Relaxed point defects in In2SbAs (P-4m2)

Each is one defect in a periodic cell, named by the atoms that it adds and removes. Nearby atoms may have rearranged, and its site needn't be the most stable one. Unless it was free, the lattice is the bulk crystal's, which may come from another functional.

One interstitial K atom (As24In48KSb24, charge +1), relaxed in r2SCAN+rVV10:
97
Lattice="0 8.9126 -12.6172 8.9126 13.3689 0 8.9126 -13.3689 0" pbc="T T T"
Sb 4.518 8.851 -12.612
Sb 8.925 8.902 -12.61
Sb 13.36 8.903 -12.61
Sb 17.762 8.854 -12.611
K 2.224 11.144 -12.603
Sb 4.523 13.425 -12.61
Sb 8.922 13.369 -12.611
Sb 13.362 13.372 -12.609
In 8.963 11.139 -10.955
In 13.314 11.138 -10.953
In 4.444 2.227 -10.929
In 8.897 2.26 -10.913
In 13.379 2.264 -10.912
In 4.46 6.641 -10.916
In 8.916 6.677 -10.934
In 13.365 6.68 -10.929
In 8.919 15.59 -10.93
In 8.903 20.01 -10.917
In 8.657 -2.229 -10.821
In 4.693 11.141 -10.813
As 11.133 -2.227 -9.476
As 6.665 2.234 -9.455
As 11.137 2.225 -9.465
As 2.226 6.68 -9.46
As 6.692 6.663 -9.461
As 11.139 6.673 -9.462
As 15.589 6.666 -9.458
As 6.7 15.605 -9.456
As 11.139 15.598 -9.452
As 11.138 11.139 -9.437
As 6.525 -2.225 -9.342
As 6.836 11.147 -9.346
In 11.134 -0.004 -8.002
In 6.684 4.449 -7.979
In 11.142 4.449 -7.994
In 2.23 4.458 -7.989
In 15.601 4.452 -7.978
In 2.226 8.917 -8.01
In 6.709 8.862 -7.969
In 11.142 8.895 -7.999
In 15.578 8.862 -7.962
In 11.144 13.377 -7.985
In 6.664 0.049 -7.94
In 6.707 13.42 -7.942
Sb 8.914 -4.435 -6.328
Sb 4.434 0.012 -6.272
Sb 8.918 -0.003 -6.308
Sb 13.36 -0.002 -6.317
Sb 8.917 4.444 -6.31
Sb 13.368 4.445 -6.311
Sb 0.009 4.452 -6.303
Sb 4.453 4.45 -6.302
Sb 4.46 8.934 -6.336
Sb 8.931 8.875 -6.299
Sb 13.354 8.872 -6.299
Sb 8.938 13.382 -6.274
In 8.875 -6.665 -4.67
In 4.495 -2.254 -4.659
In 4.504 6.704 -4.675
In 8.865 11.119 -4.658
In 8.909 -2.223 -4.634
In 13.36 -2.222 -4.641
In 4.444 2.243 -4.603
In 8.913 2.224 -4.632
In 13.36 2.224 -4.634
In 8.925 6.655 -4.621
In 13.364 6.655 -4.62
In 8.916 15.611 -4.606
As 11.146 -6.53 -3.262
As 6.68 -6.676 -3.16
As 6.691 -2.239 -3.154
As 11.137 -2.199 -3.168
As 6.688 2.227 -3.157
As 11.138 2.224 -3.16
As 15.585 2.227 -3.159
As 6.696 6.69 -3.162
As 11.137 10.986 -3.25
As 6.665 11.129 -3.161
As 2.224 2.238 -3.124
As 11.145 6.643 -3.149
In 11.143 -8.668 -1.786
In 2.23 -0.233 -1.791
In 6.687 -4.459 -1.684
In 11.146 -4.387 -1.67
In 6.722 -0.006 -1.705
In 11.142 0.012 -1.689
In 15.559 -0.008 -1.708
In 11.142 4.433 -1.682
In 6.723 4.462 -1.707
In 15.557 4.464 -1.71
In 11.141 8.841 -1.664
In 6.686 8.91 -1.687
Sb 8.847 -8.856 0
Sb 4.462 -4.471 -0.003
Sb 8.913 -4.454 -0.004
Sb 13.377 -4.448 -0.001
Sb 8.908 8.893 -0.001
